Relaxed surfaces of RbHgAgTe2 (Pnma)

Miller indices refer to the conventional cell with roughly a = 10.8 Å, b = 4.6 Å, c = 12.1 Å. A slab's termination, or an adsorbate's site, needn't be the most stable one. Unless it was free, the lattice is the bulk crystal's, which may come from another functional.

A (001) slab (4 Ag, 4 Hg, 4 Rb and 8 Te atoms), relaxed in r2SCAN+rVV10:
20
Lattice="4.7077 0 0 0 10.848 0 0 0 27.4931" pbc="T T F"
Te 1.177 3.894 7.853
Ag 1.177 1.315 8.817
Hg 3.531 4.401 9.23
Te 3.531 0.014 9.42
Rb 1.177 7.994 9.731
Te 3.531 5.814 11.666
Rb 1.177 2.807 11.757
Hg 3.531 10.343 12.119
Ag 1.177 6.28 13.236
Te 1.177 9.148 13.285
Te 3.531 1.7 14.208
Ag 3.531 4.568 14.257
Hg 1.177 0.505 15.374
Rb 3.531 8.041 15.736
Te 1.177 5.034 15.827
Rb 3.531 2.854 17.762
Te 1.177 10.834 18.073
Hg 1.177 6.447 18.263
Ag 3.531 9.533 18.676
Te 3.531 6.954 19.64

A (201) slab (24 Ag, 24 Hg, 24 Rb and 48 Te atoms), relaxed in r2SCAN+rVV10 with the first 56 atoms held:
120
Lattice="9.4154 0 0 0 26.8424 0 0 0 30.784" pbc="T T F"
Te 1.177 16.926 12.309
Te 5.885 16.926 12.309
Ag 1.177 19.774 12.475
Ag 5.885 19.774 12.475
Te 1.177 12.395 12.935
Te 5.885 12.395 12.935
Rb 1.177 23.739 12.911
Rb 5.885 23.739 12.911
Te 1.177 1.7 13.106
Te 5.885 1.7 13.106
Hg 1.177 4.483 13.217
Hg 5.885 4.483 13.217
Ag 3.531 0.095 13.5
Ag 8.238 0.095 13.5
Rb 1.177 8.787 13.588
Rb 5.885 8.787 13.588
Te 3.531 6.016 13.685
Te 8.238 6.016 13.685
Hg 3.531 11.709 14.383
Hg 8.238 11.709 14.383
Hg 1.177 15.134 14.441
Hg 5.885 15.134 14.441
Te 1.177 20.827 15.139
Te 5.885 20.827 15.139
Rb 3.531 18.055 15.236
Rb 8.238 18.055 15.236
Ag 1.177 26.747 15.324
Ag 5.885 26.747 15.324
Hg 3.531 22.36 15.607
Hg 8.238 22.36 15.607
Te 3.531 25.143 15.718
Te 8.238 25.143 15.718
Rb 3.531 3.104 15.913
Rb 8.238 3.104 15.913
Te 3.531 14.447 15.889
Te 8.238 14.447 15.889
Ag 3.531 7.068 16.349
Ag 8.238 7.068 16.349
Te 3.531 9.917 16.515
Te 8.238 9.917 16.515
Te 1.177 5.697 17.27
Te 5.885 5.697 17.27
Ag 1.177 8.545 17.437
Ag 5.885 8.545 17.437
Te 1.177 1.166 17.896
Te 5.885 1.166 17.896
Rb 1.177 12.51 17.873
Rb 5.885 12.51 17.873
Te 1.177 17.313 18.068
Te 5.885 17.313 18.068
Hg 1.177 20.096 18.178
Hg 5.885 20.096 18.178
Ag 3.531 15.708 18.461
Ag 8.238 15.708 18.461
Rb 1.177 24.4 18.549
Rb 5.885 24.4 18.549
Te 1.177 23.143 7.479
Te 5.885 23.143 7.478
Te 5.885 12.729 8.013
Te 1.177 12.769 8.03
Rb 5.885 8.511 8.101
Hg 1.177 15.48 8.432
Hg 5.885 15.467 8.41
Te 3.537 17.018 8.557
Te 8.233 17.018 8.557
Rb 1.177 19.649 8.747
Rb 5.885 19.657 8.747
Ag 3.514 11.636 8.934
Ag 8.256 11.636 8.934
Hg 3.53 22.441 8.945
Hg 8.239 22.441 8.945
Hg 1.177 25.015 9.56
Hg 5.885 25.011 9.56
Te 5.885 5.333 9.873
Te 1.177 5.243 10.023
Ag 1.177 11.005 10.433
Rb 3.551 2.638 10.5
Rb 8.218 2.638 10.5
Ag 5.885 11.141 10.46
Hg 3.492 6.711 10.587
Hg 8.277 6.711 10.587
Te 3.55 9.498 10.807
Te 8.219 9.498 10.807
Te 3.532 25.861 10.767
Te 8.237 25.861 10.767
Rb 3.525 14.367 11.12
Rb 8.244 14.367 11.12
Ag 3.532 18.2 11.258
Ag 8.237 18.2 11.258
Te 3.531 21.08 11.38
Te 8.239 21.08 11.38
Te 3.531 21.594 18.577
Te 8.238 21.594 18.577
Hg 1.177 3.842 19.435
Hg 5.885 3.809 19.406
Hg 3.548 0.588 19.509
Hg 8.221 0.588 19.509
Rb 3.532 6.843 20.015
Rb 8.237 6.843 20.015
Ag 1.177 15.179 19.983
Ag 5.885 15.18 19.983
Te 1.177 9.654 20.215
Te 5.885 9.655 20.216
Hg 3.531 11.189 20.381
Hg 8.239 11.189 20.381
Te 3.531 13.962 20.8
Te 8.238 13.962 20.8
Te 3.531 3.335 20.932
Te 8.239 3.335 20.932
Rb 3.529 18.711 20.967
Rb 8.24 18.711 20.967
Ag 3.532 22.334 21.42
Ag 8.238 22.334 21.42
Te 3.54 25.41 21.457
Te 8.229 25.41 21.457
Ag 1.177 23.918 21.798
Ag 5.885 23.916 21.849
Te 1.177 21.231 22.406
Te 5.885 21.227 22.404
Rb 1.177 1.052 22.629

A (101) slab (8 Ag, 8 Hg, 8 Rb and 16 Te atoms), relaxed in r2SCAN+rVV10 with the first 20 atoms held:
40
Lattice="4.7077 0 0 0 16.3826 0 0 0 32.6373" pbc="T T F"
Ag 1.177 9.385 12.295
Te 1.177 15.494 12.396
Te 3.531 7.975 13.156
Te 1.177 3.686 13.912
Hg 3.531 5.289 13.894
Te 1.177 11.366 14.364
Rb 3.531 1.075 14.844
Hg 1.177 14.432 14.97
Hg 3.531 11.15 15.952
Rb 1.177 8.125 16.079
Te 3.531 14.216 16.558
Hg 1.177 3.91 17.029
Te 3.531 5.513 17.011
Te 1.177 1.225 17.767
Te 3.531 10.088 18.527
Ag 3.531 16.197 18.628
Rb 1.177 12.97 19.036
Ag 3.531 7.323 19.231
Ag 1.177 9.06 19.821
Rb 3.531 3.412 20.016
Rb 1.177 0.881 8.243
Te 3.531 14.56 8.8
Hg 1.177 13.065 9.12
Te 1.177 10.306 9.531
Te 3.531 2.827 10.155
Ag 3.531 9.484 10.702
Rb 1.177 5.702 10.88
Ag 3.531 0.188 11.157
Ag 1.177 1.98 11.617
Rb 3.531 12.755 12.034
Ag 1.177 0.079 20.412
Te 1.177 6.308 20.61
Te 3.531 15.162 21.284
Hg 3.531 12.449 21.726
Te 1.177 10.945 22.117
Te 1.177 1.857 22.71
Rb 3.531 8.433 22.756
Hg 1.177 5.688 23.34
Hg 3.531 3.027 23.54
Te 3.531 5.48 24.937

A (010) slab (12 Ag, 12 Hg, 12 Rb and 24 Te atoms), relaxed in r2SCAN+rVV10 with the first 20 atoms held:
60
Lattice="10.848 0 0 0 12.2764 0 0 0 27.6693" pbc="T T F"
Hg 4.706 1.555 12.658
Te 0.507 2.083 12.658
Te 5.931 4.056 12.658
Hg 10.13 4.584 12.658
Te 1.766 6.48 12.658
Ag 4.628 6.594 12.658
Rb 8.051 8.371 12.658
Rb 2.627 10.044 12.658
Ag 10.052 11.821 12.658
Te 7.19 11.935 12.658
Te 3.658 0.342 15.012
Ag 0.796 0.456 15.012
Rb 8.221 2.232 15.012
Rb 2.797 3.906 15.012
Ag 6.22 5.683 15.012
Te 9.082 5.797 15.012
Hg 0.718 7.693 15.012
Te 4.917 8.221 15.012
Te 10.341 10.194 15.012
Hg 6.142 10.722 15.012
Te 0.524 1.916 7.714
Te 5.948 4.222 7.714
Te 1.479 6.632 7.785
Te 6.903 11.783 7.785
Rb 8.102 8.307 7.973
Rb 2.678 10.108 7.973
Ag 4.117 6.168 8.296
Ag 9.541 12.247 8.296
Hg 5.159 1.753 8.435
Hg 10.583 4.385 8.435
Ag 0.753 0.622 10.239
Ag 6.177 5.516 10.239
Te 4.981 8.177 10.241
Te 10.405 10.238 10.241
Te 3.63 0.363 10.322
Rb 8.174 2.274 10.329
Rb 2.75 3.864 10.329
Te 9.054 5.775 10.322
Hg 0.794 7.683 10.285
Hg 6.218 10.732 10.285
Te 1.794 6.501 17.348
Rb 8.099 8.412 17.34
Rb 2.675 10.002 17.34
Te 7.218 11.914 17.348
Hg 4.63 1.545 17.384
Te 0.443 2.038 17.429
Te 5.868 4.1 17.429
Hg 10.054 4.594 17.384
Ag 4.671 6.76 17.43
Ag 10.095 11.654 17.43
Hg 0.265 7.891 19.234
Hg 5.689 10.523 19.234
Ag 1.307 0.03 19.373
Ag 6.731 6.109 19.373
Rb 8.17 2.168 19.696
Rb 2.746 3.97 19.696
Te 3.945 0.494 19.885
Te 9.369 5.644 19.885
Te 4.9 8.054 19.955
Te 10.324 10.361 19.955

A (111) slab (12 Ag, 12 Hg, 12 Rb and 24 Te atoms), relaxed in r2SCAN+rVV10 with the first 24 atoms held:
60
Lattice="11.8255 0 0 1.8741 13.0138 0 0 0 28.5872" pbc="T T F"
Hg 3.939 9.67 12.024
Te 2.808 3.689 12.12
Te 2.814 12.191 12.393
Hg 1.684 6.21 12.489
Rb 10.821 3.528 13.029
Rb 11.602 10.057 12.966
Ag 8.986 7.047 13.423
Hg 6.659 2.636 13.521
Ag 2.136 1.399 13.725
Te 8.938 0.519 13.825
Te 7.79 9.613 13.776
Te 3.963 7.671 14.052
Te 11.611 6.776 14.536
Te 4.761 0.914 14.762
Te 7.784 4.834 14.812
Ag 11.564 0.034 14.862
Hg 8.914 11.811 15.066
Ag 6.588 7.4 15.164
Rb 3.971 4.39 15.622
Rb 4.752 10.919 15.558
Hg 2.065 8.237 16.098
Te 0.934 2.256 16.194
Te 12.766 10.758 16.467
Hg 11.635 4.777 16.563
Te 2.627 0.849 8.058
Hg 5.393 11.486 8.737
Rb 13.413 11.489 8.888
Rb 0.809 4.879 9.073
Te 9.681 11.096 9.486
Te 10.658 1.894 9.614
Ag 3.933 2.332 9.917
Ag 11.087 8.832 9.913
Te 5.795 9.127 9.869
Hg 8.776 3.926 10.093
Te 1.803 8.071 10.373
Te 6.558 2.334 10.686
Te 9.604 6.439 10.681
Ag 1.382 1.486 10.78
Hg 8.861 0.137 11.005
Ag 8.396 9.055 11.03
Rb 5.842 5.881 11.517
Rb 6.868 12.314 11.69
Rb 8.706 2.133 16.897
Rb 9.731 8.566 17.07
Hg 4.839 1.296 17.582
Ag 7.178 5.392 17.557
Ag 2.366 12.961 17.807
Te 5.97 8.008 17.906
Te 9.015 12.113 17.901
Te 1.945 6.376 18.214
Hg 6.798 10.521 18.494
Te 9.778 5.32 18.718
Ag 4.487 5.615 18.674
Ag 11.641 12.115 18.671
Te 4.916 12.553 18.974
Te 5.893 3.351 19.101
Rb 2.939 9.568 19.515
Rb 2.161 2.958 19.699
Hg 10.181 2.961 19.85
Te 11.073 0.584 20.529
